Relaxed structures from a DFT study of these cases:
- an O vacancy with added 2 H near the interface of amorphous HfO2 on amorphous InGaZn4O7
- an O vacancy near the interface of amorphous HfO2 on amorphous InGaZn4O7

They can include metastable forms and reference structures, such as a clean host or a free molecule. Learned potentials proposed many of the starting structures, and made any amorphous part.

A periodic cell (Ga11H2Hf40In11O156Zn44), relaxed in r2SCAN:
264
Lattice="11 0 0 0 11 0 0 0 26.5684" pbc="T T T"
O 4.385 8.611 0.077
O 10.93 7.121 0.544
O 2.951 6.45 0.627
In 1.491 2.529 0.869
O 6.743 8.978 0.927
O 9.701 9.501 0.88
Zn 7.328 7.126 1.137
Zn 0.113 10.815 1.077
O 1.892 9.999 1.219
O 6.166 5.566 1.305
Zn 2.877 8.377 1.433
Zn 5.876 1.808 1.472
O 1.264 4.49 1.467
O 5.17 10.987 1.511
In 7.97 10.511 1.612
O 10.852 1.586 2.016
Zn 4.413 5.997 1.981
Zn 3.313 0.055 2.122
Zn 10.152 7.919 2.199
O 7.782 1.46 2.285
O 2.622 1.845 2.482
O 5.354 3.285 2.558
Zn 5.523 9.142 2.558
O 8.887 4.138 2.651
Zn 6.909 4.373 2.7
Ga 9.283 2.374 2.773
O 8.404 7.264 2.785
O 4.203 7.802 2.837
Zn 1.441 5.177 3.229
O 3.428 5.418 3.596
O 0.092 6.524 3.629
O 7.036 9.964 3.588
Zn 0.965 1.841 3.733
In 3.723 3.217 3.771
O 10.26 9.182 3.896
O 3.978 10.555 3.968
In 9.032 5.711 4.123
Zn 5.77 0.245 4.394
O 1.693 3.532 4.427
O 9.943 1.878 4.502
O 2.176 8.358 4.532
Zn 8.205 8.711 4.496
O 7.083 4.876 4.613
Ga 3.587 7.027 4.616
Zn 10.139 10.943 4.722
Ga 0.394 7.958 4.768
O 5.028 2.055 5.03
O 1.266 0.294 5.089
Ga 2.736 10.023 5.161
Zn 6.381 3.354 5.489
O 8.275 7.192 5.675
O 5.061 7.391 5.657
Zn 1.054 4.681 5.925
O 10.06 4.958 5.856
Zn 9.566 3.063 6.108
Zn 6.521 6.139 6.09
O 8.888 10.357 6.092
O 2.404 6.097 6.231
O 5.999 10.834 6.387
O 0.106 7.929 6.58
Ga 1.186 1.333 6.655
O 7.778 2.398 6.729
Zn 5.367 8.966 6.729
Zn 4.684 1.314 6.782
Ga 7.69 0.484 6.925
O 0.458 2.981 6.932
O 5.373 4.503 6.883
O 3.278 9.461 6.877
In 9.479 6.551 7.324
O 2.86 1.105 7.408
Zn 10.194 9.55 7.361
Zn 3.713 5.271 7.459
Zn 2.007 7.661 7.539
O 0.111 0.273 7.728
O 7.67 5.499 7.979
O 6.354 8.316 8.34
In 6.635 3.619 8.408
O 5.241 2.011 8.529
Ga 2.678 10.438 8.47
O 7.719 0.25 8.749
Zn 0.642 3.865 8.721
O 10.696 5.559 8.763
O 3.496 6.879 8.834
O 9.419 8.377 8.767
O 2.609 4.123 8.868
O 1.498 9.053 8.89
Zn 3.328 2.341 9.203
Zn 4.643 8.339 9.409
Ga 0.254 0.904 9.462
Zn 5.795 0.505 9.59
In 6.733 6.425 9.59
O 4.226 10.238 9.595
O 2.059 0.76 9.849
In 7.716 9.318 9.788
O 10.695 2.579 9.858
O 5.35 4.871 10.06
In 10.936 8.902 10.3
Zn 8.311 1.343 10.42
In 3.299 5.478 10.417
O 10.125 10.868 10.436
O 7.396 3.092 10.463
Ga 10.248 5.882 10.483
O 8.402 6.094 10.939
O 6.062 7.985 10.862
O 4.053 2.096 11.076
O 6.942 10.98 11.123
O 0.503 7.072 11.162
Zn 5.581 3.326 11.34
O 8.936 8.845 11.532
In 3.38 10.991 11.507
Zn 8.403 4.237 11.694
Zn 10.785 2.615 11.801
O 10.387 4.538 11.786
O 1.63 9.801 11.953
O 2.273 4.598 12.09
Zn 2.102 7.951 12.127
O 3.724 6.845 12.169
Zn 9.364 10.598 12.261
O 9.116 1.583 12.366
Zn 2.731 2.674 12.397
Zn 8.236 7.377 12.535
Ga 5.18 7.945 12.522
O 4.701 9.727 12.635
Zn 6.381 10.761 12.949
Zn 0.644 5.531 12.963
O 1.006 1.82 13.088
O 5.162 3.972 13.182
O 3.711 0.957 13.522
O 6.488 7.011 13.488
Zn 3.533 5.187 13.569
Zn 1.062 10.826 13.583
O 8.206 4.077 13.706
O 1.382 7.222 13.787
O 6.561 1.58 13.856
Ga 8.284 2.221 13.893
O 9.494 6.738 13.936
Zn 6.452 5.064 14.002
O 10.165 10.037 13.959
Zn 10.74 8.179 14.334
O 7.109 9.537 14.318
O 2.983 3.277 14.398
O 0.009 4.392 14.63
Zn 4.035 10.288 14.629
Hf 4.821 2.267 14.687
O 4.452 8.285 14.844
Hf 1.178 2.856 14.972
O 2.081 9.868 14.999
O 9.309 1.638 15.33
Hf 9.27 5.291 15.255
O 3.095 5.805 15.436
Hf 2.541 7.747 15.438
Hf 8.662 10.211 15.442
H 10.722 1.038 15.565
Hf 6.45 7.821 15.563
O 7.253 5.804 15.666
O 0.701 1.025 15.774
O 4.731 0.749 16.078
O 5.125 3.802 16.076
O 0.604 7.923 16.191
O 8.408 8.3 16.17
H 8.23 3.748 16.31
O 7.492 0.469 16.497
O 10.211 9.967 16.697
O 1.867 3.35 16.813
O 5.349 6.611 17.035
O 5.863 9.138 17.04
Hf 1.267 10.244 16.97
Hf 3.392 4.702 17.129
O 9.72 5.965 17.072
O 2.851 8.819 17.234
Hf 8.705 2.006 17.371
Hf 6.561 4.807 17.458
Hf 10.101 7.95 17.535
Hf 5.816 0.125 17.662
O 10.212 3.482 18.03
O 1.97 0.715 18.067
Hf 4.446 7.996 18.212
O 10.194 1.002 18.325
O 7.276 3.048 18.324
O 2.942 6.283 18.319
Hf 0.916 2.323 18.497
O 4.876 4.375 18.537
O 0.387 9.305 18.711
O 7.678 5.923 18.777
O 7.59 0.531 18.906
O 8.731 8.717 18.923
O 4.717 9.949 18.988
O 5.115 1.562 19.216
O 2.307 3.839 19.199
Hf 9.565 5.12 19.176
O 0.138 6.688 19.153
Hf 9.346 10.621 19.637
O 5.598 7.465 19.834
Hf 4.175 3.289 20.109
Hf 1.784 5.693 20.077
Hf 7.648 7.694 20.29
Hf 7.217 2.084 20.395
O 8.663 3.673 20.407
O 0.659 2.025 20.496
Hf 1.137 8.913 20.495
Hf 4.387 0.048 20.59
O 2.714 7.596 20.629
O 2.416 10.427 20.625
O 10.954 4.668 20.716
O 8.989 1.178 20.874
O 8.975 6.424 20.948
O 5.88 3.507 21.113
O 10.871 10.428 21.081
O 3.377 1.742 21.234
O 3.499 4.993 21.209
O 8.341 9.563 21.276
O 6.21 0.546 21.407
Hf 10.063 2.784 21.571
Hf 4.681 7.423 21.693
Hf 1.602 0.826 21.923
O 4.721 9.497 21.894
O 10.959 8.01 22.037
O 6.71 8.014 22.151
O 1.365 5.936 22.312
Hf 10.17 5.938 22.513
O 5.723 5.925 22.61
O 7.766 2.568 22.654
Hf 6.623 10.058 22.718
O 1.65 3.155 22.893
Hf 9.92 9.909 22.899
O 10.818 1.186 22.964
Hf 6.496 4.118 23.018
O 1.576 9.733 23.02
Hf 2.849 4.616 23.135
O 10.259 3.985 23.2
O 3.559 7.353 23.371
O 8.241 5.518 23.458
Hf 1.526 7.709 23.477
O 4.57 3.51 23.627
O 8.296 10.931 23.551
O 2.366 0.969 23.846
O 8.844 8.3 23.773
Hf 7.101 7.12 24.114
O 5.722 0.632 24.21
Hf 0.487 2.464 24.545
O 10.916 6.749 24.46
O 6.092 8.937 24.489
Hf 7.715 1.522 24.668
O 2.402 5.693 24.806
O 10.759 9.725 24.788
Hf 4.063 1.896 24.871
Zn 9.109 4.169 24.917
O 7.165 3.599 24.988
O 9.51 2.12 25.115
Hf 1.847 10.423 25.114
O 5.593 6.109 25.219
O 2.101 8.386 25.301
Hf 3.892 7.135 25.466
O 2.377 2.959 25.564
O 10.953 4.139 25.722
Hf 9.832 8.132 25.674
O 3.685 0.053 25.786
O 8.163 7.048 25.915
O 0.794 0.925 26.058
Hf 5.566 10.187 26.084
O 7.304 0.368 26.297
Zn 5.906 4.409 26.304
O 5.113 2.606 26.382
Hf 1.078 5.656 26.413

A periodic cell (Ga11H2Hf40In11O156Zn44), relaxed in r2SCAN:
264
Lattice="11 0 0 0 11 0 0 0 26.5684" pbc="T T T"
O 4.364 8.61 0.098
O 10.925 7.122 0.541
O 2.938 6.463 0.623
In 1.47 2.521 0.845
O 6.751 8.968 0.902
O 9.701 9.505 0.866
Zn 7.335 7.114 1.104
Zn 0.142 10.79 1.054
O 6.166 5.563 1.333
Zn 5.896 1.784 1.416
Zn 2.842 8.366 1.406
O 1.273 4.486 1.463
O 1.842 9.962 1.488
O 5.149 10.972 1.529
In 7.968 10.508 1.58
Zn 4.401 6.019 1.948
O 10.854 1.579 2.021
Zn 3.309 0.052 2.161
Zn 10.156 7.929 2.172
O 7.793 1.434 2.324
O 2.619 1.86 2.473
Zn 5.524 9.143 2.498
O 5.391 3.234 2.571
O 8.889 4.12 2.684
Zn 6.912 4.363 2.705
Ga 9.293 2.356 2.779
O 8.417 7.253 2.782
O 4.217 7.808 2.849
Zn 1.462 5.169 3.216
O 3.445 5.424 3.605
O 7.037 9.943 3.577
Zn 0.981 1.837 3.719
In 3.736 3.212 3.74
O 0.106 6.5 3.652
O 10.255 9.166 3.911
O 3.982 10.578 4.016
In 9.038 5.705 4.127
Zn 5.785 0.226 4.384
O 1.717 3.525 4.439
Zn 8.2 8.675 4.449
O 9.96 1.869 4.516
O 7.083 4.874 4.631
Ga 3.632 7.058 4.578
O 2.189 8.343 4.586
Zn 10.138 10.931 4.724
Ga 0.399 7.946 4.769
O 5.03 2.056 5.036
O 1.27 0.291 5.095
Ga 2.737 10.023 5.179
Zn 6.37 3.354 5.489
O 8.267 7.188 5.679
O 5.051 7.383 5.703
Zn 1.043 4.68 5.924
O 10.043 4.951 5.87
Zn 9.563 3.056 6.108
Zn 6.52 6.136 6.106
O 8.898 10.387 6.113
O 2.369 6.074 6.293
O 6.012 10.833 6.387
O 0.084 7.922 6.576
Ga 1.188 1.337 6.65
O 7.772 2.413 6.742
Zn 4.681 1.293 6.772
Zn 5.362 8.971 6.771
Ga 7.691 0.494 6.945
O 0.461 2.982 6.928
O 5.358 4.499 6.889
O 3.301 9.482 6.891
In 9.462 6.562 7.339
O 2.86 1.118 7.405
Zn 10.2 9.552 7.375
Zn 3.711 5.284 7.482
Zn 1.993 7.643 7.555
O 0.111 0.282 7.715
O 7.627 5.523 8.004
In 6.593 3.646 8.436
O 6.342 8.328 8.38
O 5.249 2.004 8.509
Ga 2.673 10.44 8.476
Zn 0.642 3.867 8.723
O 7.71 0.258 8.759
O 10.667 5.54 8.751
O 9.408 8.372 8.755
O 1.468 9.065 8.842
O 2.607 4.12 8.884
O 3.504 6.88 8.861
Zn 3.327 2.336 9.211
Ga 0.247 0.904 9.453
Zn 4.641 8.333 9.501
Zn 5.761 0.527 9.632
O 4.211 10.234 9.599
In 6.738 6.435 9.656
O 2.052 0.759 9.835
O 10.672 2.575 9.818
In 7.713 9.323 9.805
O 5.352 4.855 10.034
In 10.96 8.911 10.324
Zn 8.28 1.339 10.442
O 7.394 3.108 10.444
In 3.294 5.475 10.445
O 10.113 10.853 10.393
Ga 10.269 5.883 10.489
O 8.424 6.08 10.934
O 6.05 7.961 10.912
O 4.096 2.061 11.039
O 0.542 7.072 11.085
O 6.923 10.96 11.108
Zn 5.593 3.315 11.369
O 8.941 8.826 11.494
In 3.355 10.964 11.536
Zn 8.416 4.241 11.731
Zn 10.768 2.606 11.772
O 10.41 4.527 11.759
O 1.625 9.763 11.91
O 2.284 4.551 12.068
O 3.73 6.832 12.103
Zn 2.099 7.93 12.166
Zn 9.404 10.592 12.242
O 9.088 1.571 12.331
Zn 2.766 2.63 12.401
Zn 8.304 7.378 12.581
O 4.727 9.711 12.6
Ga 5.158 7.903 12.658
O 1.021 1.796 12.952
Zn 6.399 10.723 12.963
Zn 0.577 5.443 13.073
O 5.149 3.966 13.163
O 3.685 0.908 13.48
O 6.569 6.954 13.47
Zn 3.503 5.116 13.573
O 8.192 4.048 13.681
Zn 1.069 10.826 13.685
O 6.508 1.566 13.771
O 1.425 7.106 13.76
O 10.268 9.923 13.811
Ga 8.244 2.196 13.893
O 9.58 6.644 13.911
Zn 6.467 5.02 14.016
O 7.242 9.511 14.26
O 2.964 3.182 14.396
Zn 10.813 8.1 14.391
O 10.904 4.246 14.644
Zn 4.041 10.186 14.596
Hf 4.807 2.216 14.71
O 4.514 8.151 14.69
Hf 1.135 2.683 14.938
O 2.119 9.647 14.926
O 9.139 1.457 15.303
Hf 9.324 5.303 15.384
O 3.127 5.719 15.387
Hf 8.842 10.146 15.386
Hf 2.529 7.639 15.489
Hf 6.541 7.8 15.548
O 0.953 0.866 15.588
O 7.291 5.738 15.672
O 4.738 0.61 15.972
O 5.063 3.814 16.041
O 8.507 8.184 16.126
H 8.331 3.681 16.235
O 0.637 7.457 16.195
O 10.48 9.687 16.435
O 1.752 3.36 16.763
O 7.772 10.974 16.78
H 6.658 2.012 16.864
O 5.842 9.125 16.919
Hf 1.381 10.357 16.924
O 5.388 6.629 16.998
Hf 3.331 4.634 17.093
O 2.864 8.832 17.216
Hf 8.618 1.964 17.335
O 9.708 5.892 17.272
Hf 6.494 4.831 17.445
Hf 5.94 0.197 17.569
Hf 10.222 7.925 17.574
O 2.069 0.803 18.055
O 10.239 0.898 18.149
O 10.145 3.368 18.134
Hf 4.513 8.061 18.143
O 2.938 6.27 18.216
Hf 0.918 2.341 18.455
O 4.853 4.35 18.501
O 7.622 3.465 18.56
O 0.364 9.501 18.645
O 7.529 6.063 18.779
O 8.773 8.795 18.887
O 4.849 10.005 18.904
O 7.647 0.788 18.953
O 2.327 3.836 19.134
O 5.158 1.617 19.218
Hf 9.175 4.865 19.222
O 0.411 7.074 19.315
Hf 9.421 10.691 19.578
O 5.575 7.538 19.814
Hf 1.818 5.729 19.994
Hf 4.175 3.264 20.086
Hf 7.645 7.744 20.209
O 0.766 1.969 20.449
Hf 1.094 8.81 20.375
Hf 4.412 0.04 20.512
Hf 7.247 2.12 20.546
O 2.457 10.351 20.535
O 10.925 4.697 20.57
O 2.762 7.583 20.622
O 8.612 3.753 20.848
O 8.989 6.457 20.828
O 9.104 1.267 20.879
O 10.897 10.39 21.046
O 5.856 3.569 21.114
O 3.396 1.701 21.223
O 3.476 4.989 21.18
O 8.348 9.621 21.268
O 6.225 0.514 21.381
Hf 10.273 2.794 21.551
Hf 4.663 7.461 21.667
Hf 1.656 0.708 21.857
O 4.721 9.515 21.879
O 6.729 8.016 22.111
O 10.917 8.027 22.06
O 1.321 5.945 22.28
Hf 10.148 5.926 22.401
O 5.674 5.962 22.644
Hf 6.619 10.043 22.701
O 7.489 2.42 22.753
Hf 9.874 9.92 22.836
O 10.87 1.17 22.928
O 1.611 3.204 22.86
Hf 6.463 4.144 23.024
O 1.642 9.738 22.991
Hf 2.835 4.652 23.091
O 10.266 3.987 23.196
O 3.518 7.351 23.35
O 8.227 5.531 23.391
Hf 1.483 7.711 23.457
O 4.541 3.53 23.642
O 8.271 10.918 23.588
O 2.388 0.997 23.795
O 8.8 8.318 23.772
Hf 7.085 7.118 24.079
O 5.673 0.592 24.252
Hf 0.487 2.466 24.512
O 10.898 6.733 24.461
O 6.028 8.906 24.479
Hf 7.681 1.54 24.664
O 10.771 9.694 24.722
O 2.394 5.699 24.802
Hf 4.05 1.896 24.858
Zn 9.116 4.187 24.892
O 7.191 3.65 25.01
Hf 1.83 10.433 25.005
O 9.505 2.11 25.056
O 5.579 6.121 25.243
O 2.095 8.413 25.29
Hf 3.88 7.156 25.432
O 2.355 2.945 25.558
Hf 9.826 8.118 25.626
O 10.942 4.12 25.739
O 3.627 0.052 25.811
O 8.165 7.019 25.894
O 0.792 0.892 26.044
Hf 5.525 10.189 26.057
O 7.23 0.409 26.339
Zn 5.901 4.428 26.295
O 5.107 2.623 26.373
Hf 1.063 5.653 26.391

A periodic cell (Ga11H2Hf40In11O156Zn44, charge +4), relaxed in r2SCAN:
264
Lattice="11 0 0 0 11 0 0 0 26.5684" pbc="T T T"
O 4.364 8.55 0.203
O 10.971 7.082 0.516
O 2.977 6.402 0.632
O 9.726 9.454 0.828
In 1.494 2.434 0.895
O 6.734 8.934 0.99
Zn 7.345 7.083 1.126
Zn 0.188 10.723 1.05
O 6.179 5.524 1.303
Zn 5.892 1.774 1.517
O 1.279 4.412 1.481
Zn 2.85 8.289 1.506
O 1.849 9.885 1.562
In 8.006 10.453 1.604
O 5.154 10.96 1.584
O 10.864 1.508 2.017
Zn 4.425 5.946 1.993
Zn 10.189 7.875 2.168
Zn 3.302 10.978 2.239
O 7.804 1.398 2.275
O 2.631 1.794 2.522
O 5.385 3.243 2.62
Zn 5.543 9.068 2.621
O 8.906 4.082 2.651
Zn 6.936 4.342 2.687
Ga 9.303 2.317 2.756
O 8.441 7.216 2.775
O 4.231 7.728 2.904
Zn 1.449 5.11 3.239
O 3.426 5.36 3.621
O 0.112 6.472 3.641
O 7.059 9.927 3.613
Zn 0.97 1.78 3.745
In 3.72 3.171 3.78
O 10.251 9.129 3.908
In 9.065 5.656 4.105
O 4.005 10.485 4.063
Zn 5.789 0.203 4.407
Zn 8.224 8.626 4.436
O 9.947 1.83 4.501
O 1.698 3.468 4.466
O 7.115 4.826 4.618
Ga 3.597 6.979 4.624
O 2.183 8.297 4.594
Zn 10.13 10.894 4.706
Ga 0.396 7.913 4.772
O 1.261 0.243 5.125
O 5.021 2.003 5.054
Ga 2.721 9.968 5.206
Zn 6.362 3.312 5.442
O 8.287 7.146 5.667
O 5.04 7.317 5.721
Zn 1.049 4.621 5.942
O 10.062 4.902 5.857
Zn 9.554 3.014 6.091
Zn 6.536 6.091 6.054
O 8.913 10.369 6.126
O 2.371 6.038 6.28
O 5.995 10.797 6.411
O 0.098 7.899 6.592
Ga 1.175 1.286 6.677
O 7.759 2.364 6.741
Zn 5.365 8.938 6.691
Zn 4.661 1.26 6.795
Ga 7.681 0.451 6.935
O 5.358 4.446 6.874
O 3.252 9.417 6.933
O 0.43 2.92 6.971
In 9.489 6.502 7.297
O 2.848 1.078 7.44
Zn 10.181 9.512 7.36
Zn 3.715 5.24 7.45
Zn 1.995 7.622 7.558
O 0.169 0.187 7.786
O 7.665 5.431 7.94
O 6.352 8.296 8.312
In 6.606 3.563 8.371
Ga 2.635 10.408 8.502
O 5.213 1.97 8.551
Zn 0.64 3.836 8.74
O 10.72 5.546 8.737
O 7.693 0.207 8.758
O 3.547 6.836 8.832
O 9.413 8.351 8.782
O 2.604 4.101 8.902
O 1.52 8.979 8.98
Zn 3.304 2.309 9.219
Zn 4.621 8.349 9.361
Ga 0.241 0.892 9.491
In 6.69 6.418 9.473
Zn 5.786 0.47 9.602
O 4.208 10.223 9.617
In 7.712 9.294 9.778
O 2.04 0.735 9.877
O 10.68 2.562 9.892
O 5.377 4.846 10.062
In 10.904 8.912 10.325
Zn 8.316 1.277 10.426
O 7.349 2.995 10.383
In 3.327 5.456 10.424
Ga 10.246 5.9 10.44
O 10.076 10.892 10.467
O 8.384 6.122 10.795
O 6.124 7.963 10.809
O 3.981 2.1 11.121
O 6.931 10.955 11.142
O 0.476 7.069 11.194
Zn 5.54 3.287 11.342
Zn 8.366 4.244 11.431
In 3.347 0.003 11.532
O 8.927 8.848 11.524
O 10.34 4.536 11.731
Zn 10.724 2.617 11.844
O 1.576 9.852 11.985
O 2.266 4.616 12.08
O 3.694 6.897 12.057
Zn 2.122 8.027 12.106
Zn 9.286 10.59 12.29
Zn 8.163 7.339 12.417
Ga 5.157 7.969 12.39
O 9.079 1.558 12.481
Zn 2.666 2.681 12.476
O 4.664 9.713 12.598
Zn 0.668 5.626 12.846
Zn 6.283 10.817 12.965
O 0.917 1.825 13.179
O 5.003 3.991 13.15
O 7.987 4.199 13.358
O 6.389 7.045 13.461
O 3.696 0.927 13.562
Zn 1.01 10.845 13.615
Zn 3.376 5.163 13.659
O 9.481 6.686 13.723
O 6.455 1.669 13.765
Ga 8.135 2.36 13.849
O 1.44 7.346 13.787
Zn 6.289 5.114 13.923
O 10.151 9.983 13.972
Zn 10.707 8.073 14.29
O 7.066 9.538 14.277
O 2.847 3.215 14.459
O 0.164 4.614 14.53
Hf 4.736 2.355 14.694
Zn 3.958 10.387 14.763
Hf 9.207 5.097 14.862
O 4.371 8.454 14.987
Hf 0.949 2.872 15.051
O 1.936 10.09 15.176
O 9.177 2.941 15.302
Hf 8.699 10.012 15.39
O 3.071 5.92 15.457
Hf 2.468 7.855 15.518
Hf 6.425 7.88 15.46
O 7.302 5.676 15.575
O 5.071 3.943 16.022
O 4.896 0.876 16.105
O 0.153 1.349 16.133
O 8.436 8.125 16.065
O 7.84 0.64 16.179
O 0.504 7.949 16.18
O 1.804 3.516 16.808
H 10.771 5.479 16.828
O 9.849 5.783 16.814
O 10.054 9.965 16.866
O 5.408 6.765 16.966
O 6.052 9.283 16.952
Hf 3.369 4.765 17.122
Hf 1.127 10.422 17.1
Hf 9.262 1.84 17.164
O 2.785 8.916 17.332
Hf 6.504 5.05 17.384
Hf 6.079 0.251 17.576
O 7.667 3.288 17.639
Hf 10.055 7.907 17.564
O 2.182 0.83 17.952
O 10.342 3.449 18.042
Hf 4.514 8.193 18.135
O 2.978 6.344 18.309
O 10.541 0.891 18.492
Hf 1.084 2.374 18.5
O 4.952 4.424 18.503
H 7.859 3.323 18.608
O 7.801 5.989 18.648
O 7.86 0.705 18.722
O 8.626 8.709 18.817
O 0.319 9.23 18.81
O 4.878 10.107 18.852
O 0.089 6.526 18.979
O 5.41 1.637 19.245
O 2.409 3.892 19.2
Hf 9.571 5.046 19.202
Hf 9.463 10.528 19.599
O 5.612 7.548 19.769
Hf 4.306 3.366 20.112
O 8.617 3.458 20.146
Hf 1.819 5.713 20.061
Hf 7.679 7.715 20.314
Hf 4.423 0.067 20.505
O 0.722 2.119 20.524
O 2.463 10.527 20.492
Hf 7.233 1.895 20.579
O 2.713 7.578 20.628
Hf 1.23 8.981 20.594
O 10.89 4.653 20.74
O 8.925 6.327 20.948
O 9.023 1.014 20.952
O 3.456 1.791 21.118
O 5.993 3.497 21.136
O 10.963 10.479 21.121
O 3.601 5.064 21.179
O 8.581 9.384 21.172
O 6.203 0.432 21.465
Hf 10.056 2.709 21.564
Hf 4.691 7.364 21.642
O 4.62 9.485 21.83
Hf 1.656 0.889 21.868
O 10.994 7.974 22.006
O 6.683 8.097 22.171
O 1.389 5.892 22.271
O 5.835 5.912 22.541
Hf 10.189 5.9 22.514
O 7.817 2.524 22.619
Hf 9.819 9.864 22.814
O 10.882 1.232 22.938
O 1.76 9.645 22.88
Hf 6.324 10.049 22.944
O 1.749 3.183 22.95
Hf 6.534 4.103 23.056
Hf 2.931 4.666 23.135
O 10.269 3.928 23.173
O 3.591 7.204 23.324
O 8.262 5.458 23.508
Hf 1.555 7.662 23.455
O 8.172 10.826 23.506
O 4.611 3.491 23.651
O 8.846 8.229 23.745
O 2.466 0.95 23.76
Hf 7.113 7.087 24.09
O 5.659 0.555 24.252
O 10.946 6.7 24.432
Hf 0.52 2.466 24.542
O 5.898 8.805 24.59
O 10.833 9.626 24.64
Hf 7.753 1.44 24.708
O 2.432 5.671 24.828
Hf 4.048 1.898 24.927
Zn 9.126 4.117 24.923
Hf 1.872 10.401 24.94
O 7.198 3.498 24.993
O 9.54 2.027 25.097
O 5.609 6.018 25.175
O 2.209 8.401 25.239
Hf 3.942 7.129 25.473
O 2.377 2.909 25.617
Hf 9.866 8.089 25.633
O 10.948 4.098 25.717
O 3.631 0.025 25.829
O 8.167 7.058 25.904
O 0.835 0.832 26.013
Hf 5.489 10.141 26.222
O 7.292 0.282 26.295
Zn 5.928 4.364 26.298
O 5.146 2.56 26.421
Hf 1.113 5.588 26.435
